Relaxed structures from a DFT study of the aqueous equilibrium [WO2(OH)2(H2O)2] ⇌ [WO3(OH)]⁻ + 2 H2O + H⁺

They can include metastable forms and fragments. Learned potentials proposed many of the starting structures.

A dissolved species (4 H, 5 O and 1 W atoms, singlet), relaxed in B3LYP-D4 in a continuum of water:
10
pbc="F F F"
W -0.819 -0.236 -0.539
O 0.113 -1.132 -1.695
O -0.533 1.648 -0.66
O 1.305 -0.065 0.563
O -1.093 -1.169 1.104
O -2.447 -0.276 -1.126
H 0.363 1.999 -0.527
H -0.309 -1.473 1.592
H 1.37 0.555 1.309
H 2.051 0.149 -0.021

A dissolved species (6 H, 6 O and 1 W atoms, singlet), relaxed in B3LYP-D4 in a continuum of water:
13
pbc="F F F"
W 0.001 0.946 0.544
O -0.136 1.175 2.26
O 1.875 0.478 0.344
O -0.011 -1.392 0.921
O 0.012 0.098 -1.669
O 0.138 2.546 -0.116
O -1.874 0.54 0.241
H 2.201 -0.356 0.713
H -0.912 -1.752 0.982
H 0.443 -1.94 0.26
H 0.913 -0.04 -2.006
H -0.448 -0.747 -1.808
H -2.202 0.443 -0.666

A dissolved species (2 H, 4 O and 1 W atoms, singlet), relaxed in B3LYP-D4 in a continuum of water:
7
pbc="F F F"
W 0.016 -0.379 0.228
O 0.789 -1.491 1.306
O -0.232 1.236 1.167
O 1.145 -0.173 -1.266
O -1.507 -1.032 -0.254
H -0.99 1.812 0.965
H 0.778 0.028 -2.146

A dissolved species with 12 outer waters (30 H, 18 O and 1 W atoms, singlet), relaxed in B3LYP-D4 in a continuum of water:
49
pbc="F F F"
W 0.049 2.103 0.276
O -0.279 2.386 1.968
O 1.985 2.155 0.387
O 0.559 -0.151 0.856
O 0.6 1.209 -1.755
O -0.277 3.626 -0.49
O -1.616 1.216 -0.217
H 2.411 2.012 1.278
H -0.255 -0.739 0.823
H 1.185 -0.531 0.218
H 1.547 1.312 -2.009
H 0.355 0.255 -1.93
H -1.774 0.284 0.036
O 4.171 4.184 -3.059
H 3.409 4.528 -3.549
H 3.85 3.343 -2.661
O -1.178 -4.027 0.033
H -1.516 -4.136 -0.89
H -0.222 -4.176 -0.028
O 3.279 1.815 -1.918
H 3.919 1.087 -1.906
H 3.003 1.953 -0.974
O -0.023 -1.327 -2.306
H -1.003 -1.42 -2.235
H 0.326 -1.92 -1.624
O -1.74 -1.453 0.694
H -1.54 -2.407 0.5
H -2.155 -1.408 1.595
O -2.298 -4.133 -2.487
H -1.648 -4.242 -3.198
H -2.528 -3.178 -2.496
O -2.922 1.234 -2.601
H -2.3 1.44 -3.315
H -2.403 1.361 -1.769
O 1.623 -0.432 3.395
H 1.28 -0.465 2.471
H 2 -1.307 3.571
O -2.803 -1.465 -2.003
H -2.955 -0.539 -2.309
H -2.714 -1.406 -1.031
O -0.856 0.684 4.095
H -0.738 1.351 3.382
H -0.01 0.187 4.062
O -2.765 -1.03 3.162
H -2.791 -1.792 3.76
H -2.078 -0.422 3.545
O 3.1 1.804 2.801
H 4.049 1.615 2.734
H 2.689 0.963 3.116

A dissolved species with 12 outer waters (30 H, 18 O and 1 W atoms, singlet), relaxed in B3LYP-D4 in a continuum of water:
49
pbc="F F F"
W 0.29 1.651 0.358
O -0.003 2.424 1.899
O 2.118 1.094 0.616
O 0.018 -0.428 1.345
O 0.454 0.199 -1.349
O 0.633 2.984 -0.742
O -1.577 1.364 -0.038
H 2.373 0.144 0.65
H -0.826 -0.911 1.119
H 0.766 -1.032 1.109
H 1.218 0.164 -1.978
H -0.173 -0.549 -1.514
H -1.892 1.151 -0.958
O -2.292 -1.736 0.946
H -2.206 -2.373 1.696
H -2.844 -0.991 1.291
O -2.446 0.857 -2.544
H -1.726 1.38 -2.967
H -2.141 -0.071 -2.535
O 3.044 2.834 -2.149
H 3.011 3.492 -2.86
H 2.209 2.966 -1.644
O 3.241 -2.132 -1.785
H 3.072 -1.276 -2.243
H 2.725 -2.787 -2.278
O -1.453 -1.671 -1.68
H -1.257 -2.551 -2.033
H -1.799 -1.81 -0.766
O 2.602 0.295 -2.963
H 2.43 0.285 -3.917
H 2.849 1.232 -2.737
O -3.451 0.618 1.788
H -2.986 0.866 2.62
H -2.849 0.983 1.095
O -1.777 1.46 3.894
H -1.334 0.615 4.122
H -1.159 1.874 3.253
O -1.875 -3.211 3.238
H -1.303 -3.988 3.14
H -1.297 -2.514 3.629
O -0.397 -1 4.037
H -0.086 -0.761 3.134
H 0.403 -1.07 4.581
O -0.435 2.615 -3.368
H -0.038 2.767 -2.483
H 0.278 2.208 -3.884
O 2.336 -1.645 0.705
H 2.658 -1.905 -0.199
H 2.894 -2.109 1.345

A dissolved species with 12 outer waters (30 H, 18 O and 1 W atoms, singlet), relaxed in B3LYP-D4 in a continuum of water:
49
pbc="F F F"
W 0.603 1.418 0.389
O 0.186 2.556 1.638
O 2.361 0.891 0.991
O 0.137 -0.41 1.688
O 0.959 -0.454 -1.064
O 1.109 2.391 -0.967
O -1.23 1.031 -0.146
H 2.474 0.605 1.942
H -0.713 -0.832 1.49
H 0.82 -1.138 1.699
H 1.107 -1.282 -0.579
H 0.147 -0.6 -1.626
H -1.366 0.571 -1.016
O -0.614 1.191 -4.577
H 0.298 1.453 -4.288
H -0.49 0.726 -5.419
O 3.945 -1.117 -0.001
H 3.451 -0.305 0.267
H 3.861 -1.123 -0.973
O -3.727 -1.544 -2.401
H -4.216 -1.04 -1.703
H -3.712 -2.461 -2.088
O 1.838 1.933 -3.61
H 2.38 1.123 -3.497
H 1.589 2.167 -2.688
O -3.194 0.325 1.57
H -2.462 0.567 0.941
H -3.03 -0.603 1.798
O -1.282 -0.366 -2.448
H -1.146 0.153 -3.28
H -2.148 -0.844 -2.502
O 3.124 -0.483 -2.785
H 2.312 -0.518 -2.229
H 3.034 -1.217 -3.412
O 2.075 -2.256 1.685
H 1.87 -3.196 1.573
H 2.753 -2.033 1
O 0.378 0.431 4.98
H -0.391 0.818 4.493
H 0.048 -0.401 5.351
O -1.643 1.727 3.592
H -1.021 2.114 2.939
H -2.256 1.204 3.034
O -5.01 -0.005 -0.527
H -5.843 -0.368 -0.191
H -4.441 0.119 0.27
O 2.668 -0.058 3.496
H 1.841 0.118 4.007
H 2.571 -0.977 3.184

A dissolved species with 12 outer waters (30 H, 18 O and 1 W atoms, singlet), relaxed in B3LYP-D4 in a continuum of water:
49
pbc="F F F"
W 0.056 1.148 0.23
O -0.058 1.567 1.919
O 1.997 1.007 0.049
O 0.367 -1.052 0.945
O 0.154 0.011 -1.755
O -0.033 2.674 -0.628
O -1.761 0.544 0.016
H 2.482 0.354 0.601
H -0.126 -1.31 1.774
H 0.103 -1.715 0.257
H 1.013 0.112 -2.226
H -0.07 -0.951 -1.713
H -2.154 0.349 -0.882
O 2.123 4.506 -0.712
H 1.374 3.876 -0.657
H 2.369 4.496 -1.649
O -1.677 1.377 -4.327
H -0.858 1.844 -4.021
H -1.377 0.777 -5.027
O 0.154 -0.527 5.25
H 0.878 -0.036 4.779
H 0.604 -1.089 5.899
O -2.954 0.021 -2.316
H -2.475 0.482 -3.051
H -2.819 -0.925 -2.483
O 0.519 2.753 -3.39
H 1.298 2.164 -3.347
H 0.255 2.826 -2.449
O -0.5 -2.532 -1.143
H -1.448 -2.758 -0.933
H -0.077 -3.346 -1.453
O -3.022 -3.032 -0.368
H -3.125 -2.38 0.376
H -3.718 -2.805 -1.003
O 1.951 0.863 3.747
H 2.443 0.216 3.199
H 1.271 1.211 3.13
O 2.58 0.921 -2.607
H 2.62 1.006 -1.623
H 3.351 0.397 -2.869
O 2.968 -0.918 1.809
H 2.105 -1.304 1.543
H 3.637 -1.605 1.668
O -0.903 -1.867 3.164
H -0.751 -2.815 3.297
H -0.538 -1.416 3.974
O -3.126 -1.177 1.631
H -2.662 -0.488 1.096
H -2.442 -1.454 2.278

A dissolved species with 12 outer waters (30 H, 18 O and 1 W atoms, singlet), relaxed in B3LYP-D4 in a continuum of water:
49
pbc="F F F"
W 0.489 1.502 -0.479
O 0.679 2.135 1.141
O 2.322 0.966 -0.881
O 0.516 -0.626 0.359
O 0.179 0.233 -2.434
O 0.512 2.925 -1.479
O -1.403 1.162 -0.382
H 2.625 0.035 -0.763
H -0.28 -1.216 0.359
H 1.309 -1.181 0.162
H 1.026 -0.068 -2.798
H -0.408 -0.573 -2.379
H -1.983 0.946 -1.16
O -3.068 -0.094 1.348
H -3.902 0.045 0.839
H -2.405 0.439 0.843
O 4.136 2.317 0.688
H 3.506 1.873 0.07
H 4.995 2.28 0.241
O -5.12 0.448 -0.438
H -5.746 -0.261 -0.651
H -4.507 0.487 -1.206
O 4.619 -1.746 1.751
H 4.433 -2.447 2.394
H 4.4 -0.894 2.22
O -1.462 1.809 -4.143
H -1.428 1.472 -5.051
H -0.762 1.318 -3.663
O 3.993 0.624 2.885
H 3.028 0.597 3.087
H 4.071 1.252 2.126
O 1.235 0.563 3.34
H 0.98 1.13 2.575
H 0.952 -0.325 3.077
O -1.561 -1.792 -2.282
H -1.639 -2.1 -1.346
H -1.496 -2.583 -2.837
O -3.122 0.48 -2.369
H -2.727 -0.415 -2.467
H -2.732 1.004 -3.106
O -2.775 0.608 4.002
H -2.909 0.344 3.061
H -2.397 -0.177 4.424
O -1.695 -2.196 0.389
H -1.695 -3.001 0.928
H -2.32 -1.554 0.82
O 2.9 -1.645 -0.302
H 3.556 -1.759 0.441
H 3.082 -2.34 -0.952

A dissolved species with 12 outer waters (30 H, 18 O and 1 W atoms, singlet), relaxed in B3LYP-D4 in a continuum of water:
49
pbc="F F F"
W 0.222 1.245 0.626
O 0.25 1.515 2.346
O 2.054 0.638 0.425
O -0.03 -1.035 0.943
O 0.087 0.411 -1.509
O 0.453 2.832 -0.093
O -1.698 1.094 0.497
H 2.43 -0.041 1.042
H -0.912 -1.432 0.717
H 0.65 -1.611 0.499
H 0.868 -0.098 -1.841
H -0.705 -0.14 -1.739
H -2.214 1.228 -0.346
O 2.24 3.432 -2.207
H 1.616 3.255 -1.469
H 1.692 3.378 -3.005
O -2.449 -2.118 0.369
H -2.582 -3.048 0.605
H -2.94 -1.575 1.046
O -3.378 -0.326 2.133
H -2.767 0.285 1.656
H -2.924 -0.545 2.98
O 2.258 -0.979 -2.412
H 2.297 -1.249 -3.341
H 2.914 -0.239 -2.298
O -1.275 3.505 -2.275
H -0.671 3.303 -1.529
H -0.72 3.423 -3.066
O 3.734 1.138 -1.644
H 3.314 1.954 -1.999
H 3.217 0.983 -0.815
O -3.105 1.5 -1.756
H -2.838 0.645 -2.149
H -2.479 2.175 -2.108
O 1.876 -2.553 -0.207
H 1.655 -3.467 -0.442
H 2.08 -2.09 -1.057
O -2.085 -1.005 4.512
H -1.131 -1.094 4.281
H -2.353 -1.885 4.817
O 3.074 -1.331 2.02
H 2.393 -1.362 2.719
H 2.764 -1.969 1.344
O 0.571 -1.061 3.634
H 0.66 -0.09 3.629
H 0.294 -1.226 2.703
O -2.097 -1.072 -2.129
H -2.304 -1.551 -1.29
H -2.006 -1.749 -2.816

A dissolved species (1 H, 4 O and 1 W atoms, charge -1, singlet), relaxed in B3LYP-D4 in a continuum of water:
6
pbc="F F F"
W 0.338 0.273 0.065
O 0.327 0.468 1.818
O -0.29 1.753 -0.662
O -0.707 -1.248 -0.465
O 1.991 0.003 -0.483
H -1.659 -1.249 -0.273

A dissolved species (3 H, 5 O and 1 W atoms, charge -1, singlet), relaxed in B3LYP-D4 in a continuum of water:
9
pbc="F F F"
W -0.316 -0.487 -0.132
O 0.584 -1.953 0.195
O -1.78 -0.858 -1.017
O 0.635 0.076 -1.76
O 0.421 1.249 0.573
O -1.255 -0.325 1.589
H -0.808 0.182 2.284
H 1.555 0.368 -1.68
H 0.964 1.749 -0.053

A dissolved species (5 H, 6 O and 1 W atoms, charge -1, singlet), relaxed in B3LYP-D4 in a continuum of water:
12
pbc="F F F"
W 0.279 -0.703 0.572
O 1.267 -1.324 1.869
O -0.775 -2.049 0.127
O -0.962 0.296 1.721
O -1.234 0.398 -1.096
O 1.412 -1.03 -1.01
O 1.11 1.156 0.232
H 2.04 -0.313 -1.183
H -1.522 -0.205 -1.8
H -1.624 0.836 1.262
H 0.775 1.819 0.853
H -0.767 1.119 -1.547

A dissolved species with 12 outer waters (25 H, 16 O and 1 W atoms, charge -1, singlet), relaxed in B3LYP-D4 in a continuum of water:
42
pbc="F F F"
W 1.231 0.148 -0.269
O 2.276 -1.248 -0.567
O 0.551 0.05 1.362
O -0.197 0.204 -1.507
O 2.203 1.618 -0.397
H -0.087 -0.128 -2.463
O -2.701 -0.491 -0.604
H -3.391 -0.254 -1.242
H -1.847 -0.22 -1.017
O -1.605 3.452 0.46
H -1.831 2.6 0.917
H -2.136 4.129 0.906
O 1.565 -2.792 -2.862
H 1.934 -2.263 -2.124
H 0.921 -3.385 -2.41
O 1.07 3.753 0.971
H 0.104 3.666 0.77
H 1.503 3.034 0.455
O -0.165 -4.262 -1.228
H -0.242 -5.218 -1.368
H 0.481 -4.151 -0.479
O -2.062 1.04 1.649
H -1.131 0.728 1.671
H -2.45 0.517 0.914
O 0.137 -0.751 -3.899
H 0.638 -1.568 -3.624
H -0.696 -1.073 -4.279
O -0.429 -2.421 2.284
H -0.119 -1.525 2.026
H -1.129 -2.637 1.622
O 1.561 -3.629 0.763
H 1.91 -2.824 0.321
H 0.901 -3.269 1.405
O -2.238 -3.082 0.285
H -1.595 -3.497 -0.331
H -2.448 -2.203 -0.104
O 1.939 6.243 0.183
H 1.632 5.351 0.478
H 1.971 6.771 0.994
O 1.274 2.82 3.567
H 1.209 3.184 2.651
H 1.491 3.585 4.12

A dissolved species with 12 outer waters (25 H, 16 O and 1 W atoms, charge -1, singlet), relaxed in B3LYP-D4 in a continuum of water:
42
pbc="F F F"
W 0.537 -0.405 -1.713
O 1.767 -1.625 -1.369
O -0.824 -0.584 -0.574
O -0.069 -0.629 -3.474
O 1.23 1.206 -1.504
H -0.774 0.039 -3.79
O -0.78 0.493 1.918
H -0.893 0.073 1.029
H -1.667 0.531 2.305
O 1.023 -1.314 2.99
H 0.363 -0.654 2.671
H 0.609 -2.194 2.806
O -1.607 -3.113 0.177
H -2.558 -3.067 0.357
H -1.355 -2.201 -0.104
O -0.102 -3.74 2.377
H -0.702 -4.053 3.07
H -0.686 -3.539 1.602
O 3.117 -1.222 1.15
H 2.671 -1.374 0.294
H 2.387 -1.243 1.811
O -2.96 1.081 -1.501
H -2.289 0.474 -1.123
H -2.653 1.976 -1.231
O -1.83 3.563 -0.878
H -2.273 4.352 -0.534
H -1.104 3.346 -0.232
O -1.839 1.185 -4.05
H -2.365 1.11 -3.216
H -1.257 1.963 -3.863
O -0.158 3.179 -3.097
H -0.776 3.481 -2.395
H 0.42 2.546 -2.622
O 0.259 2.753 0.639
H -0.11 2.042 1.21
H 0.69 2.257 -0.092
O 1.611 -1.005 5.656
H 1.365 -1.116 4.705
H 0.766 -0.993 6.128
O 4.421 -1.215 -2.213
H 3.493 -1.35 -1.921
H 4.901 -1.015 -1.396

A dissolved species with 12 outer waters (25 H, 16 O and 1 W atoms, charge -1, singlet), relaxed in B3LYP-D4 in a continuum of water:
42
pbc="F F F"
W 0.599 1.114 0.266
O 1.334 -0.499 0.119
O -0.988 0.993 1.02
O 0.382 1.887 -1.46
O 1.652 2.12 1.251
H 1.206 2.259 -1.929
O 2.561 2.839 -2.515
H 3.194 2.621 -1.778
H 2.863 2.32 -3.276
O 4.069 2.203 -0.343
H 3.345 2.299 0.309
H 4.169 1.224 -0.421
O -1.927 -1.983 -1.739
H -1.099 -2.387 -1.397
H -1.632 -1.197 -2.257
O 0.696 -1.427 3.459
H 0.913 -1.991 4.216
H 0.033 -1.947 2.934
O -1.077 -2.869 1.958
H -0.54 -3.066 1.159
H -1.762 -2.249 1.613
O 4.032 -0.577 -0.457
H 4.12 -0.933 -1.355
H 3.065 -0.617 -0.264
O -1.169 0.277 -3.164
H -0.59 0.842 -2.607
H -0.635 0.066 -3.945
O -0.088 1.075 4.334
H 0.161 0.17 4.029
H -0.382 0.951 5.248
O -2.784 -1.054 0.693
H -2.548 -1.374 -0.216
H -2.189 -0.28 0.832
O 0.351 -2.939 -0.441
H 1.042 -3.535 -0.766
H 0.794 -2.071 -0.262
O -5.424 -0.316 0.856
H -5.9 -1.114 1.131
H -4.478 -0.597 0.798
O -1.846 3.612 -1.715
H -1.072 3.018 -1.625
H -2.451 3.129 -2.296

A dissolved species with 12 outer waters (25 H, 16 O and 1 W atoms, charge -1, singlet), relaxed in B3LYP-D4 in a continuum of water:
42
pbc="F F F"
W 0.551 -0.622 1.045
O 2.024 -1.599 1.079
O -0.211 -0.604 2.647
O -0.672 -1.369 -0.168
O 0.984 1.031 0.577
H -0.391 -1.529 -1.151
O 2.701 -2.084 -1.721
H 3.224 -1.295 -2.007
H 2.564 -1.955 -0.761
O -3.185 -0.127 0.006
H -2.366 -0.658 -0.096
H -3.142 0.168 0.941
O 1.731 -4.381 1.277
H 1.943 -4.705 0.389
H 1.841 -3.407 1.212
O -0.675 3.235 0.223
H -1.246 3.304 1.024
H -0.067 2.485 0.41
O 1.902 1.822 -1.932
H 1.637 1.557 -1.023
H 1.138 1.541 -2.487
O -2.686 0.621 2.681
H -3.229 0.266 3.4
H -1.81 0.171 2.757
O -2.229 1.916 -1.626
H -2.629 1.205 -1.07
H -1.69 2.443 -0.985
O -0.354 0.909 -3.273
H -0.561 1.179 -4.18
H -1.092 1.268 -2.702
O -2.37 3.33 2.414
H -1.954 3.684 3.214
H -2.495 2.366 2.594
O 4.012 0.214 -2.49
H 3.255 0.84 -2.334
H 4.182 0.254 -3.443
O 0.124 -1.702 -2.566
H 0.014 -0.786 -2.919
H 1.089 -1.815 -2.368
O 0.255 -2.723 4.396
H -0.196 -2.486 5.219
H 0.082 -1.965 3.793

A dissolved species with 12 outer waters (29 H, 18 O and 1 W atoms, charge -1, singlet), relaxed in B3LYP-D4 in a continuum of water:
48
pbc="F F F"
W 0.248 -1.116 0.264
O 1.487 -2.064 1.033
O -1.23 -2.059 0.498
O -0.195 0.114 1.823
O -1.393 0.451 -0.705
O 0.404 -1.697 -1.603
O 1.464 0.409 -0.245
H 1.12 -1.277 -2.141
H -1.619 0.113 -1.608
H -1.053 -0.081 2.228
H 1.163 1.173 -0.755
H -1.041 1.361 -0.857
O 1.776 0.133 3.664
H 1.558 0.788 4.344
H 1.003 0.132 3.037
O -1.642 -0.716 -3.149
H -0.96 -1.281 -2.715
H -2.497 -1.208 -3.074
O 5.06 -1.299 1.034
H 5.969 -0.966 1.027
H 4.503 -0.503 1.227
O 2.159 -0.413 -3.305
H 1.527 0.339 -3.422
H 2.908 -0.036 -2.821
O 2.15 -2.477 4.522
H 2.294 -2.446 5.479
H 2.017 -1.536 4.26
O -3.991 -2.065 -2.718
H -4.018 -2.026 -1.725
H -4.776 -1.578 -3.012
O 0.183 2.798 1.608
H 0.025 1.822 1.712
H -0.511 3.223 2.134
O 3.455 0.873 1.534
H 2.978 0.675 2.369
H 2.752 0.761 0.844
O -3.906 -1.962 0.002
H -2.939 -2.071 0.182
H -4.062 -1.023 0.248
O -3.759 0.761 0.673
H -2.904 0.724 0.179
H -4.306 1.39 0.18
O 0.165 1.479 -3.574
H 0.112 1.98 -2.737
H -0.569 0.835 -3.518
O -0.227 2.914 -1.051
H -0.814 3.644 -1.297
H -0.068 3.008 -0.073

A dissolved species with 12 outer waters (29 H, 18 O and 1 W atoms, charge -1, singlet), relaxed in B3LYP-D4 in a continuum of water:
48
pbc="F F F"
W 0.314 -0.573 0.834
O 1.115 -1.755 1.869
O -0.995 -1.501 0.068
O -0.924 0.239 2.136
O -0.64 1.197 -0.6
O 1.473 -0.727 -0.75
O 1.421 1.009 1.318
H 2.215 -0.084 -0.855
H -1 0.75 -1.399
H -1.897 0.122 2.001
H 1.017 1.888 1.363
H 0.074 1.81 -0.923
O 1.358 2.83 -1.39
H 1.309 3.105 -2.318
H 2.169 2.271 -1.327
O -0.781 2.954 2.398
H -0.817 1.965 2.388
H -1.466 3.195 1.75
O 3.797 -1.391 2.42
H 2.833 -1.514 2.247
H 3.871 -1.338 3.385
O -1.721 -0.61 -2.425
H -0.921 -0.858 -2.947
H -1.566 -1.061 -1.562
O 0.789 -1.34 -3.297
H 1.075 -1.129 -2.368
H 1.263 -0.705 -3.853
O -3.648 0.262 1.741
H -3.543 1.053 1.169
H -3.799 -0.497 1.129
O 0.452 -4.435 1.693
H 0.699 -3.485 1.763
H 1.181 -4.906 2.124
O 4.818 0.853 1.22
H 5.767 0.681 1.124
H 4.453 0.045 1.664
O -3.73 -2.006 0.157
H -4.02 -1.827 -0.765
H -2.749 -1.935 0.12
O -2.855 2.534 0.316
H -3.319 2.956 -0.422
H -2.063 2.097 -0.082
O -4.326 -1.44 -2.548
H -3.406 -1.101 -2.665
H -4.895 -0.662 -2.651
O 3.489 1.103 -1.116
H 4.095 0.923 -1.85
H 4.034 1.039 -0.285

A dissolved species with 12 outer waters (29 H, 18 O and 1 W atoms, charge -1, singlet), relaxed in B3LYP-D4 in a continuum of water:
48
pbc="F F F"
W 0.243 -1.395 -0.045
O 1.394 -1.851 1.184
O -0.455 -2.924 -0.576
O -1.168 -0.885 1.21
O -1.377 -0.508 -1.693
O 1.427 -1.267 -1.592
O 0.552 0.692 -0.09
H 1.983 -0.476 -1.789
H -1.612 -1.128 -2.431
H -1.988 -0.449 0.878
H -0.066 1.154 0.494
H -0.968 0.265 -2.138
O -3.242 0.57 0.099
H -2.831 1.401 0.434
H -2.734 0.329 -0.703
O 2.112 1.592 3.134
H 2.488 1.719 2.228
H 2.449 2.325 3.671
O 2.969 0.917 -2.328
H 3.181 1.264 -1.439
H 2.15 1.393 -2.577
O -2.64 -4.017 -1.853
H -2.567 -3.468 -2.658
H -1.877 -3.694 -1.32
O 2.882 1.788 0.483
H 2.781 2.731 0.286
H 1.994 1.378 0.256
O 0.83 -2.657 -3.832
H 1.34 -2.265 -4.556
H 1.086 -2.137 -3.024
O -0.618 1.08 3.059
H 0.348 1.276 3.068
H -0.73 0.293 2.471
O 0.239 1.705 -2.496
H 0.377 1.449 -1.536
H -0.137 2.597 -2.481
O -1.403 0.377 5.605
H -1.133 0.641 4.692
H -2.09 1.014 5.851
O -1.826 -2.163 -3.815
H -0.861 -2.358 -3.955
H -2.134 -1.724 -4.621
O -2.018 2.74 1.356
H -1.373 3.227 0.821
H -1.477 2.23 2.008
O 2.262 -1.146 3.749
H 2.271 -0.172 3.639
H 1.965 -1.465 2.871

A dissolved species with 12 outer waters (29 H, 18 O and 1 W atoms, charge -1, singlet), relaxed in B3LYP-D4 in a continuum of water:
48
pbc="F F F"
W 0.75 -0.71 0.517
O 1.304 -1.712 1.851
O -0.226 -1.821 -0.477
O -0.761 0.078 1.438
O 0.002 0.841 -1.28
O 2.289 -0.943 -0.708
O 1.684 1.022 0.949
H 2.991 -0.264 -0.676
H -0.45 0.299 -1.967
H -1.662 0.242 1.041
H 1.148 1.84 1.048
H 0.765 1.249 -1.757
O -2.176 -3.346 0.638
H -1.918 -3.251 1.582
H -1.434 -2.889 0.175
O -3.193 0.646 0.538
H -2.938 1.388 -0.049
H -3.488 -0.105 -0.031
O -3.96 -1.698 -0.68
H -3.668 -1.804 -1.598
H -3.382 -2.311 -0.161
O 1.859 -1.007 -3.41
H 0.891 -1.104 -3.495
H 2.015 -1.096 -2.436
O -0.937 -2.908 3.145
H -0.649 -3.721 3.587
H -0.118 -2.531 2.755
O -0.981 -1.137 -2.939
H -0.844 -1.577 -2.061
H -1.904 -1.294 -3.186
O 3.824 1.51 -0.599
H 3.374 1.708 -1.446
H 3.074 1.471 0.051
O 3.862 -0.998 2.792
H 2.963 -1.26 2.497
H 4.02 -0.159 2.334
O 0.169 3.376 1.387
H -0.187 2.97 2.209
H -0.556 3.288 0.733
O -0.634 1.772 3.529
H -1.535 1.863 3.872
H -0.698 1.082 2.817
O 2.115 1.67 -2.847
H 1.957 2.293 -3.572
H 2.086 0.765 -3.249
O -1.777 2.775 -0.595
H -1.122 2.114 -0.935
H -1.946 3.382 -1.331
